Relaxed structures: amorphous SiO2/HfO2 with an oxide layer of 75% Nd and 25% Hg

Each slab has the added oxide between SiO2 below and HfO2 above. Learned potentials melted, quenched and relaxed it. DFT then relaxed only its middle, for up to 12 steps.

A slab (Hf24Hg2Nd6O107Si24), relaxed in r2SCAN:
163
Lattice="10.5 0 0 0 10.5 0 0 0 30" pbc="T T F"
O 8.393 4.509 5.441
O 8.244 7.063 5.431
O 7.973 9.884 5.515
O 0.347 5.81 5.652
O 7.394 2.097 5.783
O 5.726 4.216 5.916
O 3.001 4.612 5.945
Si 9.213 5.822 5.967
O 9.852 1.128 6.119
Si 7.237 3.66 6.219
Si 8.248 0.815 6.291
Si 8.273 8.459 6.272
O 0.649 3.451 6.362
Si 1.443 4.853 6.455
O 4.195 2.248 6.552
Si 4.308 3.884 6.639
O 9.821 8.393 6.709
Si 0.405 1.994 6.999
O 1.873 1.411 7.25
O 1.326 9.439 7.519
Si 3.43 1.327 7.639
O 9.158 5.789 7.594
O 7.431 8.527 7.687
O 3.8 10.243 7.744
O 7.784 0.582 7.845
O 7.485 3.846 7.832
O 1.698 5.361 7.986
Si 0.031 8.687 8.112
O 4.382 4.26 8.243
O 3.086 7.684 8.306
O 10.147 2.132 8.395
Si 2.68 9.255 8.367
Si 8.338 4.94 8.69
Si 7.905 9.722 8.726
Si 1.965 6.646 8.925
O 0.535 7.417 8.982
O 3.798 1.893 9.112
O 9.495 9.501 9.056
Si 4.452 3.307 9.563
O 7.52 6.012 9.614
O 9.223 4.16 9.768
Si 10.15 2.83 9.868
O 2.253 9.535 9.907
O 7.117 9.707 10.095
O 5.88 3.166 10.326
O 1.088 3.451 10.316
O 2.153 6.046 10.409
O 3.594 4.042 10.695
O 9.471 1.793 10.906
Si 2.074 4.507 11.03
Si 7.505 6.347 11.196
O 4.772 9.611 11.26
O 0.087 8.896 11.431
Si 6.3 9.203 11.382
Si 1.545 9.656 11.356
O 6.447 7.561 11.51
O 1.48 0.727 11.662
O 8.969 6.746 11.796
Si 6.262 3.506 11.891
O 6.755 5.104 11.951
O 7.422 2.529 12.342
Si 9.003 2.198 12.431
Si 9.906 7.9 12.498
O 2.402 8.849 12.498
O 2.12 4.717 12.604
O 6.885 9.909 12.725
Hg 4.307 0.359 12.76
O 5.042 3.453 12.924
Nd 4.3 5.8 12.867
O 9.926 3.356 12.954
O 8.96 0.887 13.468
O 0.569 7.289 13.462
O 8.979 8.707 13.529
Hg 1.234 1.291 13.589
Si 8.107 10.026 13.787
Si 1.946 8.169 13.94
O 3.816 1.446 14.326
O 3.022 7.036 14.268
Nd 0.606 4.749 14.494
O 4.849 5.213 14.851
Hf 4.512 3.228 15.097
O 1.887 9.304 15.057
O 7.657 10.046 15.33
O 1.436 1.45 15.55
O 2.594 4.065 15.595
O 10.041 3.299 15.808
O 4.675 9.767 15.829
O 6.302 2.897 15.966
Hf 3.035 0.329 16.073
O 0.897 6.341 16.187
Nd 8.476 1.897 16.428
Nd 3.323 6.156 16.475
Hf 6.307 9.349 16.775
O 3.96 2.139 16.877
O 5.293 7.426 16.923
Nd 1.249 2.88 17.411
O 6.478 0.619 17.643
O 10.154 0.887 17.683
O 5.094 4.718 17.917
O 2.37 0.353 17.996
Hf 5.642 2.777 17.968
O 10.057 4.596 18.043
Hf 0.414 6.437 18.071
O 1.946 7.991 18.311
O 9.778 8.123 18.294
O 2.081 5.188 18.471
O 7.664 2.899 18.638
Hf 5.873 6.463 18.55
O 6.945 8.528 18.59
Hf 0.461 9.797 18.581
O 7.716 5.923 18.954
Hf 8.908 4.318 19.627
O 5.095 1.948 19.741
O 2.596 2.747 19.651
Hf 3.263 0.86 19.844
Nd 7.181 0.487 19.892
O 4.559 6.77 19.977
Hf 8.31 7.791 19.955
O 9.518 10.064 19.977
Hf 3.017 8.117 20.053
O 9.883 6.126 20.215
O 4.42 9.748 20.173
O 0.159 3.284 20.301
Hf 1.936 4.484 20.331
O 1.692 9.912 20.278
O 1.853 6.605 20.852
O 7.306 9.284 21.231
O 7.079 6.85 21.366
O 8.652 4.01 21.705
O 9.384 8.109 21.668
O 3.584 4.544 21.865
Hf 10.009 10.074 21.939
O 3.601 1.164 22.025
O 6.215 1.162 21.974
O 8.922 1.267 22.003
O 6.112 4.609 21.984
O 3.651 8.014 21.989
O 0.83 4.637 22.208
Hf 0.16 6.633 22.191
Hf 5.091 2.891 22.361
Hf 5.197 6.424 22.391
O 0.902 0.978 22.532
Hf 10.259 2.835 22.468
O 0.923 8.581 22.738
Hf 4.998 10.103 22.703
Hf 7.773 7.845 23.062
O 5.797 8.372 23.192
Hf 7.684 4.537 23.386
O 9.076 6.27 23.398
Hf 7.552 1.224 23.539
Hf 2.378 4.64 23.51
O 8.512 9.745 23.501
Hf 2.618 7.986 23.647
Hf 2.477 1.36 23.671
O 3.724 2.961 23.901
O 6.445 2.976 23.869
O 6.646 6.211 23.888
O 3.803 6.252 23.91
O 8.92 2.894 24.02
O 1.348 6.395 23.952
O 1.247 2.97 24.073
O 3.179 9.941 24.096
O 5.935 0.281 24.278

A slab (Hf24Hg2Nd6O107Si24), relaxed in r2SCAN:
163
Lattice="10.5 0 0 0 10.5 0 0 0 29" pbc="T T F"
O 4.413 2.258 5.125
O 3.94 5.146 5.175
O 2.058 3.404 5.314
O 4.41 7.723 5.429
O 5.436 10.142 5.516
O 2.868 0.084 5.586
O 1.858 6.798 5.584
O 9.622 7.086 5.633
Si 3.628 3.621 5.659
O 0.536 1.276 5.822
O 7.02 7.79 5.791
Si 4.308 0.776 5.873
Si 3.434 6.524 5.911
O 0.703 9.109 6.003
Si 5.616 8.594 6.08
Si 0.883 2.815 6.243
O 10.113 3.799 6.154
O 7.891 5.193 6.264
Si 0.564 7.515 6.261
Si 1.424 10.497 6.322
Si 8.194 6.815 6.384
Si 8.693 3.921 6.928
O 8.135 2.381 6.976
O 3.928 3.719 7.248
O 4.317 1.161 7.465
O 3.536 6.479 7.521
O 5.439 8.671 7.697
O 1.507 2.741 7.759
O 1.609 0.13 7.944
O 0.491 7.145 7.857
O 6.822 0.281 7.993
O 8.406 7.182 7.965
Si 4.563 2.6 8.202
Si 7.302 1.797 8.259
O 6.127 2.892 8.3
O 8.848 4.271 8.488
Si 1.221 1.483 8.746
Si 6.03 9.64 8.847
Si 9.74 7.282 8.903
O 10.147 1.279 9.058
Si 3.413 6.624 9.098
O 9.747 8.701 9.629
O 4.106 2.583 9.729
O 2.891 5.198 9.707
O 4.883 6.931 9.718
O 7.885 1.947 9.765
O 7.038 5.595 9.829
O 2.485 7.759 9.813
O 7.142 8.934 9.807
Si 8.502 4.963 9.924
O 4.895 10.183 9.877
O 9.672 6.132 10.057
O 1.85 1.565 10.203
Si 9.26 1.383 10.397
Si 8.524 9.045 10.645
Si 5.838 6.135 10.748
Si 3.14 2.166 10.932
O 8.839 0.039 11.182
Si 3.303 4.965 11.263
O 8.502 4.223 11.363
O 4.933 4.898 11.354
O 10.032 2.227 11.517
Si 2.528 7.887 11.457
Si 4.638 10.165 11.504
O 2.805 3.511 11.78
O 3.69 0.988 11.886
O 3.748 8.86 11.906
O 6.279 7.027 12.013
O 8.575 8.159 11.964
O 2.801 6.32 12.053
O 1.159 8.366 12.088
Si 9.629 3.546 12.386
O 5.933 10.29 12.385
O 0.279 4.609 12.562
Nd 10.26 6.83 12.873
Hg 5.666 6.284 13.748
Nd 7.512 9.439 13.714
O 9.044 3.019 13.802
Nd 1.772 0.566 14.711
O 9.419 8.141 14.81
O 2.876 2.617 14.883
Hg 1.816 4.342 14.857
O 0.77 6.066 14.895
O 1.978 8.812 15.205
O 7.316 0.731 15.304
O 6.258 8.476 15.269
O 5.04 5.679 15.492
Hf 8.575 2.208 15.579
O 10.274 0.778 15.745
Nd 4.977 2.17 15.822
O 6.977 3.523 15.955
Hf 0.56 7.744 15.983
O 3.524 0.208 16.152
Nd 4.176 8.355 16.248
Hf 6.35 5.147 17.03
Nd 7.83 8.976 17.051
O 9.288 2.603 17.383
O 7.968 6.411 17.43
O 1.935 7.111 17.468
O 10.255 8.843 17.526
O 4.649 4.034 17.578
O 1.483 4.486 17.715
O 1.568 1.783 17.793
O 4.873 6.588 17.833
Hf 10.352 0.516 17.892
O 4.861 1.491 17.915
O 5.932 9.063 18.114
Hf 3.097 0.464 18.234
Hf 3.118 5.436 18.224
O 8.43 0.404 18.285
O 3.471 9.022 18.561
O 7.107 4.216 18.805
O 1.304 10.066 19.036
Hf 8.393 2.501 19.226
Hf 1.376 8.101 19.213
Hf 1.165 3.253 19.251
Hf 8.534 5.829 19.293
Hf 4.905 2.874 19.365
Hf 5.073 7.902 19.371
O 9.765 4.208 19.461
O 3.104 4.114 19.683
O 10.204 6.955 19.733
O 10.247 1.679 19.759
O 3.087 6.869 19.814
O 3.32 1.594 19.878
O 6.598 1.838 19.886
O 6.755 6.8 19.879
O 1.429 2.913 21.478
O 4.93 2.911 21.476
O 8.431 2.911 21.476
O 1.429 8.164 21.485
O 4.929 8.162 21.48
O 8.434 8.161 21.483
O 1.432 0.386 21.675
O 4.932 0.385 21.673
O 8.435 0.384 21.675
O 1.432 5.638 21.678
O 4.93 5.637 21.677
O 8.433 5.636 21.676
Hf 3.182 1.501 21.961
Hf 6.684 1.499 21.96
Hf 10.183 1.501 21.962
Hf 6.683 6.75 21.967
Hf 3.181 6.752 21.968
Hf 10.182 6.752 21.97
Hf 1.431 4.164 23.064
Hf 4.931 4.162 23.062
Hf 8.432 4.162 23.062
Hf 1.432 9.417 23.068
Hf 4.932 9.415 23.064
Hf 8.434 9.414 23.066
O 3.184 2.87 23.431
O 6.682 2.87 23.43
O 10.179 2.869 23.435
O 3.187 8.121 23.44
O 6.679 8.122 23.435
O 10.18 8.119 23.444
O 3.181 0.063 23.488
O 6.683 0.062 23.487
O 10.184 0.061 23.491
O 3.18 5.31 23.491
O 6.682 5.31 23.489
O 10.182 5.309 23.492

A slab (Hf24Hg2Nd6O107Si24), relaxed in r2SCAN:
163
Lattice="10.5 0 0 0 10.5 0 0 0 30" pbc="T T F"
O 0.461 9.756 5.493
O 0.655 1.933 5.599
O 9.621 7.134 5.688
O 3.019 0.403 5.926
O 9.746 4.379 5.992
Si 1.363 0.512 6.102
Si 9.87 8.713 6.187
O 8.379 9.39 6.177
Si 10.28 2.947 6.583
Si 9.252 5.818 6.636
O 5.738 10.232 6.606
O 7.651 5.815 7.042
O 3.642 8.702 7.044
Si 4.124 10.233 6.983
O 8.962 2.128 7.121
O 4.944 6.432 7.12
Si 7.14 9.61 7.234
O 2.16 6.698 7.583
O 0.056 8.493 7.64
O 1.25 0.537 7.719
Si 6.43 6.566 7.834
Si 3.674 7.267 7.755
O 0.745 3.134 7.899
O 6.796 8.162 7.897
O 10.139 5.967 7.992
Si 0.728 7.141 8.235
O 7.773 0.113 8.347
O 4.055 0.388 8.477
Si 8.644 1.46 8.573
Si 0.999 1.764 8.756
O 3.961 7.389 9.35
O 10.045 1.396 9.411
O 2.395 2.122 9.436
O 7.598 2.388 9.372
O 6.143 5.999 9.356
Si 3.716 1.262 9.811
O 0.945 7.236 9.85
O 5.027 2.155 10.13
Si 5.058 6.746 10.348
Si 6.551 2.51 10.601
O 3.201 0.554 11.192
O 6.793 3.929 11.236
O 4.416 5.614 11.291
O 5.974 7.661 11.297
O 8.679 9.399 11.311
Si 1.091 6.792 11.4
O 0.579 0.218 11.542
O 1.551 5.239 11.556
O 6.97 1.382 11.782
O 1.642 2.592 11.826
Nd 7.6 5.892 11.855
Si 1.887 1.005 12.107
O 10.101 6.797 12.094
O 2.1 7.81 12.179
Si 9.804 10.024 12.243
Si 1.844 3.993 12.553
O 9.103 2.918 12.72
Nd 6.742 9.357 12.704
Si 4.443 5.312 12.882
Si 7.99 1.788 13.026
O 3.365 4.122 13.091
O 8.88 0.471 13.257
O 4.257 9.227 13.259
Si 3.152 8.062 13.41
O 10.423 9.021 13.364
O 5.91 5.173 13.504
O 8.115 7.726 13.538
O 3.805 6.584 13.635
Si 9.746 7.559 13.573
O 2.067 0.791 13.663
O 8.674 5.183 13.733
O 0.77 4.001 13.805
Si 9.625 3.913 13.916
O 7.087 2.019 14.333
O 10.496 6.901 14.794
O 2.555 8.351 14.96
O 6.607 9.762 15.111
Nd 3.492 0.146 15.224
O 9.296 3.413 15.448
Nd 7.136 4.689 15.588
O 3.177 2.402 15.674
Hg 4.009 7.277 16.088
Hg 7.585 8.186 16.08
Hf 6.812 1.143 16.177
Nd 0.891 2.642 16.181
O 5.819 2.961 16.433
O 2.005 4.636 16.541
O 5.102 5.592 16.671
O 8.455 6.317 16.703
Hf 3.886 3.797 16.84
Nd 0.764 6.656 16.843
O 1.66 0.444 16.864
O 8.546 0.581 16.945
O 5.179 0.321 17.045
O 4.171 7.662 18.336
O 1.74 8.565 18.272
Si 1.696 10.181 18.254
O 3.719 2.502 18.438
O 10.248 2.49 18.367
O 9.798 7.756 18.371
O 6.963 4.756 18.451
O 6.923 7.445 18.625
O 6.934 1.741 18.725
O 10.464 5.202 18.735
Hf 8.957 1.003 18.812
O 3.513 5.007 18.753
Hf 8.613 6.11 18.825
Hf 4.965 0.949 18.901
Hf 5.297 6.035 18.87
O 0.357 10.464 19.196
O 3.029 10.466 19.207
Hf 3.471 8.533 19.926
O 8.521 9.851 19.926
Hf 10.356 3.638 20.023
Hf 10.405 8.586 20.003
O 5.345 9.821 19.995
Hf 6.979 3.47 20.085
Hf 3.577 3.596 20.151
Hf 6.944 8.663 20.198
O 5.365 4.692 20.448
O 8.584 4.693 20.378
O 1.7 2.904 20.524
O 5.134 2.187 20.611
O 8.778 2.2 20.562
O 5.158 7.353 20.631
O 8.709 7.391 20.634
O 1.692 7.689 20.639
O 3.447 3.425 22.264
O 6.949 3.426 22.264
O 10.45 3.424 22.267
O 3.45 8.675 22.262
O 6.952 8.677 22.261
O 10.452 8.677 22.26
O 3.449 0.898 22.457
O 6.951 0.9 22.458
O 10.449 0.897 22.46
O 3.45 6.149 22.459
O 6.947 6.148 22.459
O 10.447 6.149 22.461
Hf 1.699 2.012 22.748
Hf 5.2 2.013 22.746
Hf 8.701 2.014 22.749
Hf 1.698 7.262 22.744
Hf 5.199 7.264 22.745
Hf 8.697 7.262 22.747
Hf 3.449 4.676 23.849
Hf 6.947 4.676 23.849
Hf 3.449 9.927 23.846
Hf 6.95 9.927 23.846
Hf 10.449 9.924 23.848
Hf 10.448 4.676 23.85
O 1.699 3.381 24.221
O 5.198 3.38 24.219
O 8.7 3.382 24.221
O 1.698 8.631 24.215
O 5.201 8.632 24.216
O 8.699 8.631 24.217
O 1.7 0.572 24.274
O 5.199 0.572 24.271
O 8.698 0.573 24.276
O 1.699 5.822 24.272
O 5.199 5.822 24.273
O 8.695 5.822 24.275

A slab (Hf24Hg2Nd6O107Si24), relaxed in r2SCAN:
163
Lattice="10.5 0 0 0 10.5 0 0 0 30" pbc="T T F"
O 3.448 8.718 5.405
O 6.03 9.548 5.535
O 0.634 7.739 5.56
O 8.596 8.468 5.893
O 4.009 0.845 6.001
Si 2.166 7.961 6.131
Si 4.506 9.771 6.116
O 7.993 0.663 6.166
O 9.42 3.087 6.285
Si 7.485 9.611 6.308
O 9.349 5.873 6.376
O 2.666 6.396 6.357
Si 9.773 7.464 6.449
O 3.148 3.468 6.468
O 10.472 0.589 6.551
Si 9.185 1.55 6.844
Si 3.411 1.947 7.064
Si 9.834 4.478 7.09
Si 2.521 4.906 7.065
O 0.948 4.583 7.239
O 1.863 9.152 7.245
Si 1.078 0.036 7.606
O 2.069 1.305 7.722
O 4.611 9.432 7.714
O 7.209 9.273 7.87
O 10.144 7.732 8.026
O 8.902 1.745 8.444
O 4.399 2.02 8.361
O 3.348 5.159 8.422
O 9.188 4.302 8.579
Si 5.838 8.989 8.668
O 0.243 10.16 8.946
O 6.704 3.328 8.999
O 5.655 7.423 9.057
Si 8.334 3.078 9.232
Si 10.399 8.595 9.389
Si 5.248 2.783 9.491
Si 3.429 5.085 10.036
O 5.892 9.856 9.985
O 4.174 3.673 10.293
O 1.105 7.912 10.272
O 3.34 0.319 10.442
O 9.066 8.475 10.357
O 1.973 5.375 10.65
Si 5.776 6.962 10.638
O 5.647 1.739 10.696
Si 4.867 0.296 10.757
O 8.552 2.953 10.822
O 4.482 6.041 10.782
O 7.302 6.418 10.776
O 9.93 6.103 11.001
Si 8.699 7.128 11.246
Si 0.993 6.549 11.252
O 0.376 1.815 11.607
O 5.573 7.969 11.897
Si 9.601 2.628 12.061
Nd 2.052 0.553 12.275
O 5.147 10.441 12.345
O 3.125 8.874 12.718
O 1.272 6.824 12.796
O 8.51 7.383 12.838
O 9.931 3.957 12.92
Si 4.723 8.944 12.871
O 8.668 1.627 13.017
O 3.495 2.201 13.028
Nd 5.982 2.089 13.096
O 5.827 4.238 13.573
Hg 8.549 4.97 13.937
Hg 9.021 8.752 14.185
O 7.099 0.344 14.326
Nd 2.71 7.318 14.45
O 4.984 8.717 14.443
Si 8.53 1.097 14.577
Si 3.347 1.992 14.635
O 2.192 0.864 14.855
O 4.821 1.422 15.04
Si 5.809 4.862 15.035
O 7.081 5.916 15.091
O 9.556 10.469 15.218
O 2.908 3.346 15.439
O 4.33 5.581 15.367
O 8.509 2.425 15.472
Hf 5.884 10.057 15.852
O 1.92 5.788 16.207
O 1.853 8.49 16.173
O 6.042 3.821 16.251
Si 3.152 4.724 16.266
O 7.234 8.668 16.32
O 7.083 0.742 16.935
Nd 2.066 0.094 17.06
O 9.635 7.559 17.121
Hf 7.456 2.738 17.188
O 4.324 10.318 17.184
Nd 7.605 6.545 17.331
O 8.679 4.36 17.552
Hf 1.02 7.212 17.577
O 3.622 4.423 17.737
Nd 8.743 9.874 17.824
O 0.682 9.262 18.516
O 8.762 1.924 18.647
O 0.954 2.282 18.674
O 0.496 5.414 18.739
O 6.138 5.219 18.812
O 6.374 9.252 18.805
O 6.162 2.196 18.908
Hf 9.938 3.645 18.997
Hf 4.897 0.187 19.13
O 2.329 7.196 19.198
Hf 4.694 3.739 19.282
O 3.653 1.859 19.369
O 8.149 7.156 19.714
O 3.353 9.716 19.776
O 8.412 10.436 20.23
Hf 1.602 9.034 20.343
Hf 7.535 1.799 20.424
Hf 1.929 2.204 20.402
O 8.399 3.803 20.387
O 3.074 4.154 20.409
Hf 1.681 5.66 20.368
Hf 7.119 5.509 20.514
Hf 7.191 8.773 20.518
O 0.983 0.404 20.909
O 5.945 0.36 20.928
O 0.578 3.786 20.866
O 5.823 3.873 21.005
O 5.943 7.223 21.036
O 0.635 7.328 21.034
O 1.852 2.072 22.602
O 7.102 2.062 22.603
O 1.855 5.56 22.597
O 7.104 5.564 22.6
O 1.854 9.063 22.601
O 7.105 9.058 22.602
O 4.577 2.061 22.796
O 9.825 2.066 22.793
O 4.579 5.561 22.793
O 9.828 5.564 22.79
O 4.579 9.06 22.793
O 9.83 9.067 22.796
Hf 0.443 0.317 23.086
Hf 5.693 0.311 23.087
Hf 0.445 3.815 23.083
Hf 5.694 3.813 23.086
Hf 0.446 7.313 23.081
Hf 5.697 7.311 23.086
Hf 3.108 2.063 24.184
Hf 8.359 2.063 24.186
Hf 3.11 5.561 24.182
Hf 8.362 5.562 24.183
Hf 3.11 9.06 24.184
Hf 8.36 9.061 24.185
O 1.816 0.319 24.555
O 4.256 0.31 24.609
O 7.066 0.312 24.556
O 9.507 0.315 24.611
O 1.817 3.819 24.559
O 4.259 3.812 24.61
O 7.068 3.816 24.556
O 9.509 3.814 24.609
O 1.818 7.312 24.553
O 4.258 7.311 24.61
O 7.069 7.313 24.56
O 9.51 7.312 24.606

A slab (Hf24Hg2Nd6O107Si24), relaxed in r2SCAN:
163
Lattice="10.5 0 0 0 10.5 0 0 0 29" pbc="T T F"
O 0.962 0.732 5.144
O 6.463 9.793 5.091
O 8.982 10.395 5.152
O 8.366 7.775 5.329
O 3.79 0.089 5.372
O 9.45 2.54 5.393
O 7.145 3.904 5.472
O 9.337 5.275 5.702
Si 7.912 9.303 5.67
Si 9.97 1.032 5.752
O 4.889 5.607 5.775
O 4.597 8.189 5.819
Si 5.062 9.721 5.929
Si 2.286 0.317 6.008
O 4.737 3.018 6.015
Si 8.681 3.822 6.04
Si 5.747 4.28 6.207
Si 9.066 6.73 6.384
Si 4.341 6.861 6.68
O 0.046 7.358 6.714
O 1.889 9.407 6.72
O 2.49 1.681 6.882
O 2.732 6.909 7.025
Si 3.699 2.698 7.205
Si 1.471 7.931 7.277
O 7.829 9.237 7.304
O 9.979 0.842 7.368
O 5.452 10.163 7.468
O 8.011 6.479 7.643
O 8.748 3.639 7.66
O 3.157 4.156 7.745
O 6.177 4.528 7.757
O 5.326 6.929 7.989
O 4.516 2.015 8.424
O 0.675 4.201 8.384
Si 6.609 5.971 8.364
Si 6.807 9.943 8.358
O 7.592 0.861 8.604
Si 9.212 0.896 8.819
Si 9.752 3.708 8.893
O 1.292 7.948 8.883
Si 2.202 4.285 9.043
O 9.746 2.245 9.559
O 6.047 9.4 9.716
O 2.42 5.686 9.799
Si 3.924 1.88 9.908
O 3.597 0.302 10.036
O 2.656 2.969 9.994
O 9.287 4.726 10.036
O 6.922 5.876 9.955
O 3.627 8.125 9.995
O 9.43 10.307 10.005
Si 2.2 7.322 10.089
Si 4.482 9.449 10.418
Si 7.995 5.102 10.903
O 5.086 2.259 10.996
O 7.535 1.111 11.481
O 7.197 3.77 11.516
O 1.431 7.427 11.48
Si 8.786 10.476 11.523
Si 6.501 2.297 11.759
O 4.677 9.527 11.986
O 8.252 9.1 12.066
O 8.556 5.785 12.238
O 9.873 0.538 12.606
Hg 0.152 2.321 12.8
O 5.354 6.43 12.902
Nd 0.523 6.208 13.07
Nd 6.356 8.683 13.154
O 1.037 3.998 13.262
O 6.192 2.42 13.387
Nd 6.949 5.042 13.806
O 2.766 5.929 13.755
Si 4.239 6.464 14.101
O 7.568 7.178 14.445
O 3.9 1.639 14.586
Si 5.531 1.55 14.649
O 4.303 7.958 14.742
O 5.909 10.478 14.684
Nd 2.73 3.756 14.913
O 4.913 5.295 15.126
O 8.753 2.805 15.317
Hg 8.964 0.75 15.465
O 10.424 6.33 15.527
Nd 3.533 9.936 15.463
O 9.243 9.3 15.741
Hf 8.745 7.434 15.946
O 6.016 2.249 16.012
O 7.838 5.232 16.043
O 1.306 2.479 16.238
Si 8.45 3.824 16.514
O 2.463 5.319 16.518
O 1.792 9.634 16.759
Nd 5.648 5.64 17.362
Hf 0.839 5.684 17.367
O 7.258 7.646 17.488
O 9.732 4.029 17.565
O 7.39 3.46 17.698
O 4.624 0.226 17.768
O 4.594 7.692 17.846
O 7.232 0.304 17.859
O 4.58 3.602 17.895
O 9.816 7.395 17.861
Hf 0.649 2.333 18.014
O 10.136 0.467 18.065
Hf 5.951 1.999 18.052
Hf 0.635 9.035 18.18
Hf 6.088 9.13 18.252
O 1.71 7.137 18.453
O 1.512 4.178 18.729
O 2.246 1.816 19.067
O 7.271 5.61 19.296
Hf 8.589 0.421 19.442
Hf 3.323 3.726 19.409
Hf 8.501 7.25 19.427
Hf 3.376 7.51 19.417
Hf 3.455 0.321 19.473
Hf 8.475 3.936 19.508
O 2.155 9.318 19.531
O 7.322 2.104 19.681
O 4.154 5.619 19.748
O 7.387 9.044 19.727
O 4.648 2.036 19.912
O 9.857 2.274 19.861
O 9.755 5.598 19.941
O 4.725 9.141 19.931
O 9.877 9.124 19.915
O 3.437 0.374 21.573
O 8.69 0.38 21.558
O 3.438 3.863 21.579
O 8.69 3.875 21.558
O 3.44 7.362 21.572
O 8.692 7.373 21.556
O 0.715 0.376 21.768
O 5.96 0.375 21.756
O 0.715 3.874 21.771
O 5.962 3.873 21.762
O 0.718 7.376 21.763
O 5.964 7.372 21.752
Hf 10.101 5.626 22.046
Hf 4.847 9.122 22.049
Hf 10.102 9.125 22.047
Hf 4.843 2.123 22.058
Hf 10.099 2.126 22.05
Hf 4.845 5.622 22.057
Hf 7.431 0.376 23.141
Hf 7.434 3.876 23.143
Hf 7.433 7.375 23.138
Hf 2.182 0.371 23.159
Hf 2.18 3.87 23.163
Hf 2.182 7.371 23.157
O 3.473 2.116 23.536
O 8.721 2.129 23.515
O 3.473 5.62 23.531
O 8.722 5.629 23.51
O 3.474 9.117 23.52
O 8.721 9.126 23.508
O 1.03 2.123 23.587
O 6.282 2.125 23.578
O 1.03 5.626 23.583
O 6.282 5.629 23.578
O 1.031 9.123 23.585
O 6.282 9.125 23.571

A slab (Hf24Hg2Nd6O107Si24), relaxed in r2SCAN:
163
Lattice="10.5 0 0 0 10.5 0 0 0 30" pbc="T T F"
O 3.967 4.629 5.483
O 3.258 1.998 5.718
O 1.226 3.705 5.774
O 4.621 7.228 5.816
Si 2.859 3.557 6.078
O 6.643 5.344 6.146
Si 5.016 5.669 6.23
O 9.648 1.973 6.546
O 9.304 4.615 6.526
O 6.356 9.007 6.48
O 3.869 9.921 6.535
O 8.404 7.239 6.584
Si 4.815 8.59 6.75
O 8.76 9.915 6.707
Si 10.417 3.417 6.756
Si 8.084 5.656 6.91
Si 3.644 0.997 6.965
Si 7.81 8.662 7.112
Si 8.967 0.831 7.495
O 5.014 1.647 7.553
O 2.965 3.715 7.689
O 4.716 5.544 7.807
O 2.458 1.23 8.107
O 7.546 1.38 8.053
O 0.539 3.223 8.275
O 4.599 8.04 8.279
O 8.011 5.58 8.539
O 2.336 6.853 8.463
Si 2.073 2.758 8.641
Si 6.07 1.26 8.7
Si 3.93 6.607 8.705
O 7.625 8.585 8.745
O 9.85 0.458 8.789
O 5.637 10.237 9.069
O 10.43 6.488 9.263
O 0.984 8.976 9.355
Si 1.208 7.408 9.476
Si 9.137 5.661 9.818
Si 6.519 9.123 9.873
Si 0.078 10.115 9.942
O 5.911 2.271 9.959
O 2.028 2.954 10.222
O 10.006 4.295 10.332
O 3.92 5.981 10.25
O 5.598 8.105 10.68
O 0.9 0.608 10.949
Si 0.838 3.753 11.019
O 1.835 7.329 10.973
O 9.67 9.278 10.988
O 7.268 10.039 11.033
O 8.57 6.306 11.151
Si 2.82 6.146 11.446
Si 6.244 2.742 11.463
O 7.717 3.391 11.696
O 1.777 4.877 11.739
Hg 6.569 6.571 11.841
O 5.191 3.882 12.023
Si 8.546 9.869 11.974
Si 0.294 1.159 12.339
O 0.425 2.789 12.305
O 9.15 0.911 12.366
O 6.301 1.548 12.578
O 3.348 6.442 12.954
O 8.438 9.019 13.322
Hg 3.076 8.475 13.384
Hf 8.089 2.727 13.546
Si 5.233 4.295 13.624
O 3.437 0.014 13.652
O 0.829 0.443 13.677
O 0.884 7.219 13.67
O 5.652 5.898 13.783
O 3.706 3.993 14.321
Nd 5.756 0.206 14.416
O 6.44 3.501 14.364
O 9.402 4.015 14.434
Nd 1.59 5.032 14.386
Hf 9.736 7.793 14.408
Si 2.19 0.52 14.645
O 8.206 6.457 14.686
O 7.989 1.19 14.87
O 2.215 2.001 15.146
Si 9.029 5.246 15.446
O 10.393 6.074 15.734
O 5.629 8.764 15.691
O 2.199 9.951 15.83
O 9.918 9.034 15.907
Nd 6.162 6.46 16.028
O 4.757 1.281 16.152
Hf 3.649 3.018 16.214
Hf 9.012 0.249 16.283
O 1.905 4.29 16.502
O 8.113 4.896 16.71
O 4.747 4.698 16.774
O 10.32 0.945 17.49
O 7.594 10.405 17.537
Nd 4.952 9.848 17.681
Nd 1.231 9.464 17.805
O 3.314 3.011 18.309
O 3.269 8.416 18.31
O 9.963 3.646 18.434
Hf 1.348 4.497 18.403
O 6.424 5.86 18.436
O 6.524 3.236 18.555
O 6.73 8.522 18.628
O 0.369 6.222 18.749
O 9.54 8.969 18.687
Hf 8.151 4.486 18.75
Hf 4.799 4.598 18.846
O 2.949 5.609 18.964
Si 7.995 9.551 19.026
O 1.794 0.585 19.446
O 4.884 0.861 19.521
Nd 10.159 1.736 19.737
O 7.97 0.487 19.878
Hf 3.135 1.888 20.015
O 8.394 6.043 20.038
Hf 3.239 7.367 19.996
Hf 9.972 7.401 20.027
Hf 6.513 1.938 20.085
Hf 6.512 7.133 20.094
O 1.497 3.273 20.3
O 4.863 5.991 20.367
O 1.335 8.229 20.448
O 8.219 3.205 20.472
O 4.821 3.251 20.541
O 4.865 8.489 20.55
O 8.181 8.563 20.56
O 3.075 2.058 22.168
O 6.572 2.06 22.166
O 10.07 2.058 22.163
O 3.074 7.308 22.166
O 6.568 7.309 22.168
O 10.073 7.307 22.163
O 3.075 4.585 22.359
O 6.569 4.586 22.36
O 10.074 4.583 22.358
O 3.075 9.835 22.359
O 6.571 9.837 22.358
O 10.072 9.835 22.358
Hf 1.325 3.469 22.646
Hf 8.321 3.469 22.648
Hf 1.323 8.72 22.645
Hf 4.823 8.718 22.649
Hf 8.322 8.72 22.647
Hf 4.822 3.468 22.65
Hf 6.573 0.805 23.75
Hf 10.073 0.807 23.747
Hf 3.074 6.055 23.75
Hf 10.074 6.055 23.747
Hf 3.075 0.804 23.75
Hf 6.572 6.054 23.752
O 1.319 2.1 24.12
O 4.826 2.099 24.126
O 8.325 2.099 24.122
O 1.32 7.349 24.116
O 4.822 7.348 24.124
O 8.324 7.346 24.117
O 1.326 4.907 24.173
O 4.821 4.904 24.181
O 8.322 4.905 24.174
O 1.325 10.159 24.171
O 4.824 10.156 24.177
O 8.322 10.157 24.173
